Relaxed point defects in Ba2Cu3VS6 (C2/c)

Each is one defect in a periodic cell, named by the atoms that it adds and removes. Nearby atoms may have rearranged, and its site needn't be the most stable one. Unless it was free, the lattice is the bulk crystal's, which may come from another functional.

One S vacancy (Ba12Cu18S35V6, charge +2), loosely relaxed in r2SCAN:
71
Lattice="-7.3081 0 7.7283 7.8388 0 7.8175 -7.5734 13.4372 -0.0446" pbc="T T T"
S -7.444 11.685 1.773
Cu -1.823 5.887 1.927
V -1.792 3.133 2.031
S -3.753 7.191 1.952
S -0.011 1.944 2.132
Ba -5.956 9.209 3.404
Cu -3.811 3.467 3.612
S -1.816 4.481 3.773
Cu -3.816 6.068 3.837
Cu -3.51 11.951 3.929
S 2.092 0.005 4.049
S -5.664 4.487 4.077
Ba -8.763 12.967 4.179
Ba -1.289 8.633 4.333
S -11.443 11.693 5.627
S -3.579 10.601 5.695
V 2.06 1.262 5.835
S 0.221 2.413 5.768
Cu -5.855 3.185 5.849
S -7.209 6.964 5.841
Cu -5.447 11.964 5.792
S 3.857 2.483 5.891
V -5.443 5.746 5.903
S 0.304 6.183 5.947
S -3.62 6.897 5.902
S -7.363 10.635 5.859
Ba -2.08 13.068 7.236
Ba -9.609 8.712 7.312
Ba -1.822 4.472 7.54
S 2.107 0.023 7.627
S 2.21 9.041 7.583
Cu -7.458 12.022 7.601
Cu -7.492 2.66 7.735
S -5.43 4.461 7.661
Cu 0.25 7.55 7.733
S -1.674 0.04 7.843
Cu 0.319 1.49 7.829
Cu -7.252 5.891 7.833
Cu 0.335 10.369 7.77
S -9.101 4.285 7.887
S -1.587 8.925 7.891
Ba 2.638 4.775 8.158
Ba -4.988 9.224 8.164
Ba -4.983 0.157 8.404
S 0.349 2.814 9.634
S -7.25 7.246 9.6
Cu -1.572 10.446 9.644
S -10.905 10.969 9.623
S -7.376 10.998 9.622
S -3.472 11.741 9.647
V -9.154 12.214 9.615
Cu -1.573 1.497 9.684
S -3.321 6.513 9.716
V -1.533 7.731 9.718
S -3.458 2.831 9.757
S 0.262 6.515 9.753
S 4.234 1.925 9.88
Ba 1.76 0.115 11.057
Ba -5.731 4.79 11.184
S -1.522 0.016 11.473
S -1.506 9.02 11.482
Cu -3.54 10.525 11.499
Cu -3.506 1.536 11.573
Cu -3.255 7.54 11.736
S -5.206 8.976 11.725
Ba -1.194 4.332 12.003
S -7.146 11.267 13.427
V -5.249 10.261 13.495
S -3.185 6.241 13.558
Cu -5.114 7.528 13.566
S 0.974 1.283 13.904

One S vacancy (Ba12Cu18S35V6, charge +1, atomic moments summing to 0.9 μB), loosely relaxed in r2SCAN:
71
Lattice="-7.3081 0 7.7283 7.8388 0 7.8175 -7.5734 13.4372 -0.0446" pbc="T T T"
S -7.437 11.677 1.778
Cu -1.833 5.882 1.931
S -3.758 7.196 1.94
V -1.79 3.125 2.03
S -0.006 1.934 2.134
Ba -5.958 9.159 3.464
Cu -3.819 3.453 3.591
S -1.827 4.472 3.774
Cu -3.804 6.064 3.828
Cu -3.509 11.945 3.928
S 2.107 0.015 4.049
S -5.642 4.484 4.097
Ba -8.756 12.973 4.171
Ba -1.308 8.614 4.348
S -11.467 11.724 5.605
S -3.573 10.621 5.709
V 2.072 1.274 5.833
S 0.228 2.417 5.764
S -7.259 6.967 5.815
S -7.381 10.672 5.837
Cu -5.447 11.971 5.79
S 3.872 2.489 5.892
Cu -5.869 3.172 5.857
V -5.411 5.748 5.949
S 0.309 6.173 5.95
S -3.566 6.928 5.891
Ba -2.081 13.075 7.242
Ba -9.561 8.673 7.3
Ba -1.874 4.49 7.516
S 2.112 0.034 7.623
S 2.219 9.049 7.577
Cu -7.45 12.04 7.595
Cu -7.484 2.667 7.737
S -5.455 4.426 7.71
Cu 0.25 7.553 7.729
S -1.677 0.044 7.842
Cu 0.321 1.495 7.827
Cu -7.284 5.891 7.831
Cu 0.335 10.367 7.77
S -9.107 4.282 7.891
S -1.588 8.931 7.891
Ba -5.007 9.175 8.112
Ba 2.633 4.769 8.189
Ba -4.967 0.17 8.418
S 0.346 2.815 9.635
S -7.258 7.245 9.612
Cu -1.578 10.452 9.643
S -10.905 10.965 9.624
S -7.369 11.004 9.611
S -3.488 11.726 9.626
V -9.154 12.209 9.609
Cu -1.57 1.5 9.684
S -3.321 6.521 9.718
V -1.534 7.739 9.717
S -3.451 2.833 9.759
S 0.26 6.523 9.751
S 4.242 1.902 9.879
Ba 1.751 0.131 11.05
Ba -5.737 4.785 11.154
S -1.517 0.009 11.47
S -1.511 9.022 11.481
Cu -3.542 10.533 11.492
Cu -3.477 1.543 11.574
Cu -3.251 7.529 11.743
S -5.201 8.976 11.723
Ba -1.124 4.387 12.043
S -7.158 11.252 13.422
V -5.254 10.264 13.489
S -3.208 6.225 13.563
Cu -5.118 7.53 13.566
S 0.944 1.266 13.905

One Ba vacancy (Ba11Cu18S36V6, charge -2), loosely relaxed in r2SCAN:
71
Lattice="-7.3081 0 7.7283 7.8388 0 7.8175 -7.5734 13.4372 -0.0446" pbc="T T T"
S -0.06 1.972 1.89
V -1.807 3.226 1.872
Cu -1.842 5.953 1.917
S -7.547 11.724 1.896
S -3.797 7.219 1.987
Ba -6.045 9.3 3.359
S -1.755 4.447 3.695
Cu -3.705 5.907 3.805
Cu -3.492 2.962 3.886
S 2.114 -0.001 4.007
S -5.501 4.48 3.998
Cu -3.498 11.909 3.961
Ba -1.355 8.739 4.266
Ba -8.886 13.134 4.333
S -3.644 1.638 5.654
S -7.22 6.961 5.724
V 2.101 1.238 5.809
S 0.254 2.38 5.755
Cu -5.528 2.96 5.787
V -5.45 5.72 5.786
S -3.52 10.661 5.809
S -11.269 11.358 5.779
Cu -5.428 11.964 5.783
S 3.843 2.492 5.889
S 0.141 6.129 5.91
S -3.63 6.884 5.855
S -7.358 10.637 5.92
Ba -2.121 4.057 7.235
Ba -9.676 8.646 7.241
Ba -1.901 13.205 7.424
S 2.184 0.013 7.611
Cu -7.406 2.956 7.609
S -5.456 4.453 7.574
Cu 0.156 7.463 7.709
S 2.103 8.967 7.664
Cu -7.356 12.059 7.68
Cu 0.324 1.385 7.813
S -9.162 4.503 7.821
Cu -7.203 5.951 7.758
S -1.59 8.961 7.922
Cu 0.408 10.517 7.866
S -9.232 13.405 7.875
Ba 2.574 4.742 8.218
Ba -4.991 9.279 8.181
S -7.273 7.322 9.533
S 4.209 2.059 9.634
S 0.423 2.729 9.613
S -3.43 6.566 9.613
Cu -1.591 1.469 9.701
S 0.197 6.489 9.749
V -1.6 7.698 9.691
V -9.08 12.186 9.683
Cu -1.584 10.416 9.752
S -10.688 10.748 9.755
S -7.183 11.137 9.761
S -3.503 11.732 9.775
S -3.257 3.074 9.946
Ba -5.736 4.748 11.175
Ba 1.899 0.299 11.349
S -1.549 0.007 11.507
Cu -3.51 1.544 11.545
S -1.536 8.91 11.512
Cu -3.505 10.387 11.567
Cu -3.333 7.484 11.682
S -5.304 8.94 11.786
Ba -1.047 4.26 12.038
S 0.273 1.851 13.51
S -3.337 6.172 13.493
S -7.035 11.39 13.521
Cu -5.265 7.463 13.59
V -5.233 10.199 13.58

One Cu vacancy (Ba12Cu17S36V6, charge -1), loosely relaxed in r2SCAN:
71
Lattice="-7.3081 0 7.7283 7.8388 0 7.8175 -7.5734 13.4372 -0.0446" pbc="T T T"
S -7.507 11.772 1.815
Cu -1.819 5.941 1.931
S 0.019 2.07 2.019
V -1.827 3.211 1.952
S -3.735 7.274 2.047
Ba -5.994 9.26 3.409
S -1.818 4.466 3.708
Cu -3.735 5.847 3.803
Cu -3.541 11.974 3.932
S -5.516 4.439 4.025
S -5.519 13.432 3.989
Ba -1.343 8.658 4.316
Ba -8.944 13.227 4.263
S -3.634 1.627 5.66
S -7.314 6.906 5.715
S -3.563 10.642 5.729
V 2.089 1.247 5.825
S 0.283 2.433 5.769
Cu -5.439 2.994 5.788
V -5.51 5.708 5.774
S -3.721 6.92 5.826
S -11.255 11.377 5.818
Cu -5.474 11.963 5.794
S 3.866 2.464 5.868
S 0.149 6.153 5.915
S -7.39 10.645 5.874
Ba -2.164 4.097 7.162
Ba -9.642 8.663 7.294
Ba -2.055 13.182 7.312
S 2.139 0.011 7.631
S -5.464 4.489 7.596
Cu -7.376 2.999 7.682
Cu 0.177 7.457 7.728
S 2.112 8.957 7.654
Cu -7.392 11.969 7.674
Cu 0.371 1.477 7.825
Cu -7.238 5.964 7.776
Cu 0.356 10.454 7.828
S -1.588 0.003 7.908
S -9.164 4.463 7.864
S -1.594 8.948 7.909
Ba -4.949 0.3 8.166
Ba -4.97 9.25 8.189
Ba 2.635 4.754 8.287
S 0.365 2.808 9.618
S -7.242 7.327 9.554
S -10.904 10.993 9.615
Cu -1.555 1.492 9.701
S 4.289 1.979 9.665
S -3.337 6.503 9.665
V -1.554 7.714 9.715
Cu -1.567 10.442 9.707
S -7.311 11.023 9.732
V -9.109 12.205 9.67
S -3.462 2.817 9.764
S 0.257 6.537 9.79
S -3.489 11.747 9.778
Ba -5.763 4.793 11.153
Ba 1.946 0.433 11.283
S -1.515 0.015 11.506
S -1.527 8.966 11.509
Cu -3.496 1.475 11.555
Cu -3.495 10.431 11.582
Cu -3.292 7.49 11.707
S -5.265 8.95 11.782
Ba -1.052 4.204 12.079
S -3.307 6.175 13.52
S -6.998 11.416 13.51
Cu -5.231 7.461 13.584
V -5.221 10.194 13.579
S 0.405 1.708 13.686

One V vacancy (Ba12Cu18S36V5, charge -5), relaxed in r2SCAN:
71
Lattice="-7.3081 0 7.7283 7.8388 0 7.8175 -7.5734 13.4372 -0.0446" pbc="T T T"
S 0.091 1.844 1.875
Cu -1.829 5.825 1.923
S -7.451 11.628 1.95
S -3.707 7.301 2.135
Ba -5.959 9.194 3.479
Cu -3.521 3.068 3.835
Ba -1.495 0.251 3.919
S -1.759 4.487 3.862
Cu -3.585 5.839 3.914
Cu -3.573 11.963 3.901
S -5.478 4.505 4.019
S -5.557 13.394 3.995
Ba -1.331 8.517 4.257
S -3.613 10.498 5.588
S -7.301 6.938 5.659
S -11.269 11.498 5.738
V 2.068 1.187 5.836
S -3.582 1.735 5.768
S 0.275 2.4 5.797
Cu -5.475 3.044 5.794
V -5.487 5.768 5.793
Cu -5.468 11.919 5.811
S 3.833 2.449 5.851
S 0.221 6.213 5.867
S -3.688 6.962 5.919
S -7.31 10.466 6.048
Ba -2.074 4.239 7.103
Ba -9.62 8.529 7.34
S -5.49 4.509 7.57
S 2.158 9.011 7.629
S -5.419 13.419 7.606
Ba 5.626 0.275 7.708
Cu -7.434 3.056 7.746
S -9.203 4.466 7.729
Cu -7.386 5.842 7.673
Cu 0.195 7.436 7.727
Cu -7.373 11.954 7.716
Cu 0.415 1.531 7.884
S -1.577 8.916 7.913
Cu 0.382 10.479 7.863
S -9.125 13.43 7.86
Ba -5.018 0.361 8.214
Ba -4.986 9.207 8.153
Ba 2.943 4.544 8.484
S -7.253 7.311 9.446
S -10.913 10.993 9.56
Cu -1.581 1.494 9.699
S -3.469 2.818 9.712
S 0.304 2.842 9.673
S -3.359 6.463 9.672
V -1.56 7.666 9.713
Cu -1.559 10.401 9.705
S -3.482 11.657 9.654
V -9.127 12.207 9.669
S 4.07 1.859 9.795
S 0.253 6.48 9.759
S -7.316 11.027 9.801
Ba -6.082 4.527 10.916
Ba 1.883 0.371 11.184
S -1.574 0.018 11.506
Cu -3.589 1.524 11.514
S -1.548 8.922 11.508
Cu -3.498 10.486 11.55
Cu -3.31 7.43 11.701
S -5.266 9.01 11.77
Ba -1.058 4.233 12.299
S 0.467 1.729 13.638
S -3.317 6.22 13.567
Cu -5.201 7.521 13.566
V -5.218 10.269 13.564
S -7.034 11.456 13.572

One V vacancy (Ba12Cu18S36V5, charge -4, atomic moments summing to 0.8 μB), relaxed in r2SCAN:
71
Lattice="-7.3081 0 7.7283 7.8388 0 7.8175 -7.5734 13.4372 -0.0446" pbc="T T T"
S 0.076 1.878 1.88
Cu -1.831 5.778 1.918
S -7.454 11.647 1.924
S -3.702 7.286 2.128
Ba -5.959 9.202 3.473
Cu -3.496 3.051 3.837
Ba -1.484 0.21 3.93
S -1.764 4.493 3.857
Cu -3.6 5.835 3.905
Cu -3.558 11.953 3.918
S -5.486 4.504 4.018
S -5.557 13.382 4
Ba -1.329 8.541 4.255
S -3.604 10.508 5.614
S -7.308 6.927 5.662
V 2.069 1.184 5.834
S -3.553 1.784 5.777
S 0.277 2.395 5.796
S 3.833 2.438 5.845
Cu -5.475 3.036 5.795
V -5.49 5.767 5.793
S -11.27 11.497 5.757
Cu -5.472 11.91 5.813
S 0.223 6.21 5.853
S -3.694 6.96 5.91
S -7.313 10.462 6.037
Ba -2.049 4.257 7.164
Ba -9.624 8.549 7.342
S -5.484 4.511 7.572
S 2.148 9.003 7.628
S -5.425 13.41 7.599
Ba 5.621 0.232 7.692
Cu -7.456 3.054 7.744
S -9.207 4.47 7.736
Cu -7.377 5.837 7.675
Cu 0.188 7.437 7.715
Cu -7.389 11.945 7.702
Cu 0.399 1.496 7.872
S -1.583 8.92 7.914
Cu 0.375 10.477 7.85
S -9.141 13.421 7.858
Ba -5.014 0.378 8.227
Ba -4.986 9.214 8.164
Ba 2.894 4.559 8.46
S -7.261 7.289 9.457
S 0.29 2.846 9.64
S -10.916 10.991 9.573
Cu -1.584 1.48 9.701
S -3.465 2.819 9.734
S -3.349 6.46 9.69
V -1.557 7.674 9.716
Cu -1.561 10.411 9.704
S -3.478 11.685 9.676
V -9.128 12.201 9.67
S 4.093 1.901 9.779
S 0.254 6.488 9.753
S -7.316 11.024 9.791
Ba -6.041 4.536 10.937
Ba 1.871 0.397 11.162
S -1.563 0.011 11.509
Cu -3.578 1.492 11.517
S -1.539 8.93 11.509
Cu -3.493 10.504 11.56
Cu -3.281 7.421 11.726
S -5.242 9.005 11.77
Ba -1.078 4.241 12.243
S 0.447 1.764 13.629
S -3.321 6.207 13.588
Cu -5.199 7.524 13.565
V -5.216 10.267 13.564
S -7.029 11.454 13.557

One interstitial S atom (Ba12Cu18S37V6, charge -2), loosely relaxed in r2SCAN:
73
Lattice="-7.3081 0 7.7283 7.8388 0 7.8175 -7.5734 13.4372 -0.0446" pbc="T T T"
S -7.559 11.723 1.793
V -1.804 3.224 1.895
Cu -1.834 5.951 1.936
S -0.057 1.965 1.974
S -3.783 7.245 2.032
Ba -6.059 9.259 3.317
S -1.748 4.439 3.71
Cu -3.676 5.924 3.831
Cu -3.548 2.983 3.866
Cu -3.524 12.005 3.862
S -5.536 13.398 3.935
S -5.459 4.475 4.055
Ba -8.891 13.059 4.277
Ba -1.274 8.631 4.428
S -3.637 1.541 5.575
V 2.116 1.239 5.749
S 0.282 2.356 5.725
S 3.837 2.557 5.662
S -3.441 10.72 5.685
Cu -5.411 11.972 5.722
Cu -5.455 2.984 5.83
S -7.144 6.98 5.792
V -5.392 5.727 5.851
S 0.262 6.053 5.937
S -3.581 6.879 5.885
S -7.319 10.65 5.879
S -11.177 11.345 5.879
Ba -2.09 4.012 7.134
Ba -9.623 8.648 7.303
Ba -2.029 13.163 7.388
S 2.237 0.016 7.563
Cu -7.313 2.993 7.695
S -5.402 4.49 7.654
S 2.085 8.951 7.711
Cu -7.345 12.028 7.657
Cu 0.442 1.472 7.811
S -9.087 4.49 7.845
Cu 0.154 7.364 7.771
Cu 0.229 10.29 7.85
S -9.117 13.428 7.817
Cu -7.112 6.022 7.854
S -1.653 8.811 7.921
Ba -5.103 0.024 8.008
Ba -4.998 9.466 8.023
Ba 2.51 4.848 8.279
S -3.664 2.347 9.413
S -7.38 7.443 9.535
Cu -1.516 1.554 9.64
S 4.194 2.089 9.599
S -10.873 10.966 9.585
V -9.096 12.208 9.625
S 0.484 2.656 9.696
S -3.959 7.234 9.719
Cu -1.588 10.338 9.709
S -7.276 11.053 9.718
V -1.731 7.518 9.771
S -3.447 11.767 9.837
S -2.212 5.168 9.882
S 0.394 6.681 9.891
Ba -5.214 4.762 11.103
Ba 1.884 0.241 11.224
S -1.504 0.042 11.444
Cu -3.524 1.444 11.426
S -1.516 8.915 11.53
Cu -3.49 10.413 11.634
Cu -3.442 7.677 11.864
S -5.355 9.065 11.881
Ba -0.812 4.25 12.27
S -3.261 6.237 13.574
Cu -5.263 7.5 13.635
S -6.985 11.463 13.621
S 0.487 1.623 13.739
V -5.205 10.237 13.681

One interstitial S atom (Ba12Cu18S37V6, charge -1, atomic moments summing to 0.9 μB), loosely relaxed in r2SCAN:
73
Lattice="-7.3081 0 7.7283 7.8388 0 7.8175 -7.5734 13.4372 -0.0446" pbc="T T T"
S -7.542 11.731 1.768
S -0.091 1.943 1.949
V -1.828 3.212 1.872
Cu -1.747 5.959 1.952
S -3.623 7.321 2.047
Ba -5.954 9.374 3.417
S -1.789 4.412 3.7
Cu -3.612 2.981 3.816
Cu -3.707 5.947 3.798
Cu -3.486 11.976 3.928
S -5.498 4.495 3.992
S -5.507 13.354 3.979
Ba -8.878 13.008 4.28
Ba -1.28 8.645 4.418
S -3.684 1.507 5.508
S 0.235 2.307 5.674
S 3.788 2.567 5.688
S -3.471 10.684 5.745
V 2.096 1.228 5.763
Cu -5.48 2.988 5.758
V -5.418 5.716 5.813
S -7.174 6.968 5.801
Cu -5.403 11.97 5.828
S -3.604 6.869 5.869
S -11.208 11.354 5.857
S 0.221 6.061 5.994
S -7.287 10.615 5.968
Ba -2.12 3.922 7.013
Ba -9.631 8.671 7.237
Ba -2.024 13.121 7.383
S 2.196 0.077 7.625
S -5.405 4.452 7.592
Cu -7.325 2.986 7.674
S 2.134 8.965 7.677
Cu -7.316 12.039 7.701
Cu 0.416 1.539 7.812
S -9.081 4.506 7.847
Cu -7.111 6.011 7.846
Cu 0.26 7.443 7.764
Cu 0.246 10.282 7.83
S -9.129 13.432 7.823
Ba -5.066 0.077 8.033
S -1.632 8.811 7.974
Ba -4.941 9.327 8.127
Ba 2.579 4.857 8.266
S -3.723 2.493 9.481
Cu -1.619 1.548 9.629
S 4.16 2.099 9.551
S 0.243 2.898 9.574
S -10.867 10.99 9.61
V -9.097 12.221 9.642
S -2.211 5.45 9.66
S -7.148 7.266 9.675
Cu -1.621 10.361 9.711
S -7.285 11.045 9.743
S -3.814 6.737 9.766
S -3.478 11.767 9.82
S 0.637 6.762 9.911
V -1.422 7.589 9.875
Ba 1.834 0.3 11.167
Ba -5.652 4.66 11.292
Cu -3.546 1.468 11.438
S -1.515 0.068 11.454
S -1.509 9.002 11.621
Cu -3.484 10.417 11.607
Cu -3.421 7.647 11.816
S -5.314 9.011 11.83
Ba -0.898 4.232 12.295
S -3.269 6.181 13.517
Cu -5.245 7.474 13.612
V -5.208 10.22 13.633
S -6.996 11.434 13.583
S 0.448 1.648 13.694

One interstitial Cu atom (Ba12Cu19S36V6, charge +1), loosely relaxed in r2SCAN:
73
Lattice="-7.3081 0 7.7283 7.8388 0 7.8175 -7.5734 13.4372 -0.0446" pbc="T T T"
S -7.532 11.705 1.774
V -1.881 3.191 1.961
Cu -1.779 5.941 1.975
S -0.112 1.966 2.051
S -3.63 7.341 2.06
Ba -5.877 9.405 3.526
S -1.861 4.448 3.745
Cu -3.814 5.97 3.802
Cu -3.703 3.024 3.882
S -5.593 4.496 3.988
Cu -3.543 12.062 3.956
S -5.58 13.405 4.047
Ba -8.902 13.09 4.237
Ba -1.304 8.625 4.336
S -3.692 1.577 5.602
S 0.153 2.397 5.715
S -3.59 10.693 5.73
S -11.325 11.441 5.682
V 1.979 1.273 5.841
S 3.714 2.554 5.818
Cu -5.549 2.989 5.791
V -5.545 5.733 5.799
S -7.326 6.942 5.756
S -3.748 6.929 5.859
S -7.393 10.652 5.941
Cu -5.5 12.024 5.896
S 0.223 6.079 5.968
Ba -2.296 4.046 7.052
Ba -9.639 8.766 7.318
Ba -2.102 13.113 7.308
S -5.513 4.475 7.589
Cu 0.285 7.585 7.621
S 2.195 9.014 7.578
S 2.039 0.133 7.71
Cu -7.412 2.92 7.749
Cu -7.433 12.031 7.695
Cu 0.216 1.584 7.829
Cu -7.257 5.99 7.797
Cu 0.385 10.406 7.779
S -1.636 0.045 7.894
S -9.149 4.449 7.905
S -1.643 8.878 7.899
Ba -5.056 0.176 8.154
Ba 2.655 4.794 8.217
Ba -5.032 9.306 8.17
S 0.084 3.098 9.545
S -3.72 2.653 9.631
Cu -0.653 5.174 9.558
S -7.14 7.233 9.633
Cu -1.631 10.405 9.633
S -10.928 11.071 9.633
Cu -1.697 1.567 9.671
S 4.125 2.043 9.659
V -1.322 7.718 9.717
S -7.365 11.045 9.736
S -3.511 11.724 9.722
V -9.142 12.274 9.674
S -2.735 6.029 9.796
S 0.702 6.889 9.756
Ba -5.728 4.725 11.168
Ba 1.915 0.117 11.332
S -1.535 0.118 11.494
Cu -3.606 1.488 11.533
S -1.496 8.964 11.497
Cu -3.462 10.361 11.5
Cu -2.849 7.18 11.726
S -5.203 8.871 11.721
Ba -1.059 4.052 12.478
S -7.081 11.314 13.443
Cu -5.174 7.447 13.52
V -5.233 10.176 13.472
S -3.233 6.222 13.627
S 0.459 1.576 13.778

One interstitial V atom (Ba12Cu18S36V7, charge +5), loosely relaxed in r2SCAN:
73
Lattice="-7.3081 0 7.7283 7.8388 0 7.8175 -7.5734 13.4372 -0.0446" pbc="T T T"
V -5.083 9.51 1.439
S -0.21 1.967 1.949
V -1.949 3.272 1.918
Cu -1.66 5.904 1.959
S -6.806 10.701 2.102
S -4.279 7.622 2.208
S -1.914 4.582 3.718
Cu -3.802 6.017 3.779
Cu -3.657 3.061 3.932
Cu -3.601 11.952 3.886
S 2.019 0.011 3.991
S -5.543 4.47 4.007
Ba -1.304 8.885 4.351
Ba -8.881 13.364 4.364
Ba -5.94 8.965 4.572
S 0.063 6.314 5.565
S -3.556 1.737 5.733
V 2.107 1.265 5.809
S 3.9 2.449 5.828
Cu -5.505 2.992 5.822
V -5.539 5.647 5.842
S -7.45 6.648 5.764
S -3.609 10.731 5.768
S -11.265 11.541 5.833
Cu -5.539 11.994 5.811
S 0.375 2.566 5.878
S -3.804 6.954 5.874
S -7.608 10.911 5.935
Ba -9.525 8.642 7.042
Ba -2.111 13.354 7.21
Ba -2.098 4.248 7.304
S 2.219 8.653 7.305
Cu -0.098 7.252 7.52
S 2.216 0.043 7.622
Cu -7.497 3.037 7.672
S -5.483 4.448 7.665
Cu 0.443 10.042 7.838
Cu -7.296 12.142 7.753
Cu 0.443 1.471 7.853
S -9.245 4.518 7.861
Cu -7.152 6.005 7.899
S -1.579 8.925 7.9
S -1.575 0.086 8.002
Ba 2.472 4.511 8.054
Ba -4.954 0.461 8.165
Ba -4.805 9.439 8.426
S -0.01 6.105 9.432
S -7.595 7.612 9.385
S -10.782 10.945 9.539
S -3.508 6.59 9.553
V -1.582 7.555 9.647
S 4.091 2.114 9.688
S 0.452 2.616 9.748
V -9.025 12.255 9.708
Cu -1.555 1.537 9.783
S -3.425 2.835 9.776
Cu -1.331 10.231 9.824
S -7.171 11.186 9.798
S -2.846 11.89 9.876
Ba -5.692 4.595 11.13
Ba 1.956 0.305 11.344
Cu -3.498 1.453 11.522
S -1.4 8.691 11.503
S -1.587 0.001 11.559
Cu -3.307 7.437 11.624
Cu -3.467 10.696 11.592
S -5.132 9.151 11.678
Ba -1.059 4.13 12.036
Cu -5.259 7.334 13.235
S -3.398 6.066 13.373
V -5.158 10.303 13.522
S 0.475 1.671 13.725
S -6.985 11.411 13.754

One interstitial V atom (Ba12Cu18S36V7, charge +4, atomic moments summing to 0.9 μB), loosely relaxed in r2SCAN:
73
Lattice="-7.3081 0 7.7283 7.8388 0 7.8175 -7.5734 13.4372 -0.0446" pbc="T T T"
V -5.089 9.515 1.421
V -1.947 3.27 1.914
Cu -1.676 5.907 1.939
S -0.204 1.967 1.961
S -6.79 10.853 2.015
S -4.192 7.566 2.102
S -1.909 4.577 3.706
Cu -3.81 6.014 3.748
Cu -3.657 3.059 3.931
Cu -3.551 11.962 3.939
S 2.024 0.009 4.017
S -5.544 4.469 4
Ba -1.326 8.869 4.326
Ba -8.867 13.311 4.398
Ba -5.952 8.983 4.457
S 0.04 6.293 5.57
S -3.544 1.73 5.733
S -7.437 6.676 5.747
V 2.104 1.267 5.826
S 3.897 2.452 5.85
Cu -5.495 2.996 5.827
V -5.531 5.661 5.823
S -3.81 6.979 5.835
S -3.617 10.708 5.793
Cu -5.534 11.993 5.819
S 0.366 2.559 5.882
S -11.277 11.487 5.866
S -7.575 10.847 6.003
Ba -9.558 8.608 7.055
Ba -2.113 13.327 7.214
Ba -2.094 4.247 7.31
S 2.118 8.616 7.302
Cu -0.115 7.263 7.52
S 2.216 0.043 7.638
Cu -7.468 3.047 7.689
S -5.467 4.468 7.653
Cu 0.397 10.077 7.799
Cu -7.277 12.133 7.791
Cu 0.441 1.475 7.866
S -9.234 4.515 7.852
Cu -7.136 6.013 7.881
S -1.604 8.936 7.9
S -1.571 0.063 8.006
Ba 2.48 4.562 8.077
Ba -4.948 0.431 8.183
Ba -4.853 9.429 8.402
S -0.023 6.131 9.447
S -7.572 7.597 9.386
S -3.515 6.599 9.555
V -1.597 7.581 9.647
S 4.087 2.122 9.678
S 0.448 2.65 9.743
S -10.722 10.897 9.662
V -9.018 12.26 9.733
Cu -1.557 1.535 9.762
S -3.436 2.838 9.784
Cu -1.299 10.276 9.809
S -7.147 11.209 9.845
S -2.86 11.905 9.897
Ba -5.701 4.601 11.13
Ba 1.952 0.318 11.352
Cu -3.506 1.463 11.543
S -1.408 8.731 11.496
S -1.56 0.033 11.577
Cu -3.298 7.438 11.63
Cu -3.479 10.688 11.6
S -5.138 9.129 11.659
Ba -1.061 4.12 12.048
Cu -5.267 7.307 13.203
S -3.397 6.049 13.363
V -5.182 10.253 13.516
S 0.483 1.668 13.749
S -7.001 11.397 13.68

S in place of one Ba atom (Ba11Cu18S37V6, charge -2), loosely relaxed in r2SCAN:
72
Lattice="-7.3081 0 7.7283 7.8388 0 7.8175 -7.5734 13.4372 -0.0446" pbc="T T T"
S -0.141 1.905 1.914
V -1.833 3.233 1.911
Cu -1.825 5.981 1.916
S -7.495 11.635 1.941
S -3.85 7.142 2.027
Ba -6.01 9.206 3.418
S -1.661 4.521 3.676
Cu -3.478 3.165 3.939
Cu -3.711 5.847 3.85
Cu -3.549 11.871 3.972
S -5.486 13.427 4.002
S -5.494 4.306 4.091
Ba -1.342 8.734 4.32
Ba -8.778 12.966 4.358
S -2.872 1.885 5.685
S -7.22 6.879 5.697
V 2.079 1.24 5.848
S 0.281 2.433 5.79
S -3.506 10.645 5.833
S -11.177 11.261 5.824
Cu -5.411 11.967 5.825
S 3.801 2.511 5.902
Cu -5.881 2.964 5.908
V -5.456 5.627 5.85
S 0.157 6.182 5.903
S -3.649 6.83 5.895
S -7.291 10.555 6
S -4.688 1.075 6.234
Ba -9.657 8.611 7.303
Ba -1.94 4.343 7.521
Ba -1.955 13.135 7.461
Cu -7.619 2.821 7.628
S 2.167 0.021 7.667
S -5.544 4.415 7.652
Cu 0.182 7.494 7.729
S 2.142 8.936 7.686
Cu -7.337 12.033 7.726
Cu 0.289 1.383 7.817
Cu -7.218 5.988 7.778
S -9.197 4.499 7.85
S -1.578 8.961 7.941
Cu 0.505 10.526 7.883
S -9.231 13.348 7.884
Ba 2.601 4.698 8.238
Ba -4.991 9.29 8.218
S -7.318 7.395 9.513
S 0.33 2.784 9.579
S -3.466 6.584 9.636
Cu -1.652 1.451 9.682
S 4.157 2.099 9.75
S 0.157 6.43 9.726
V -1.608 7.686 9.704
V -9.122 12.14 9.696
Cu -1.576 10.395 9.767
S -10.726 10.699 9.773
S -7.212 11.113 9.812
S -3.484 11.75 9.829
S -3.315 3.053 9.954
Ba -5.713 4.715 11.192
Ba 1.731 0.357 11.264
S -9.195 13.425 11.447
S -1.521 8.882 11.528
Cu -3.557 1.553 11.564
Cu -3.484 10.373 11.578
Cu -3.347 7.493 11.709
S -5.3 8.94 11.789
Ba -1.15 4.301 12.033
S -0.054 1.815 13.494
S -3.333 6.168 13.517
Cu -5.246 7.461 13.596
V -5.178 10.173 13.6
S -6.94 11.431 13.563
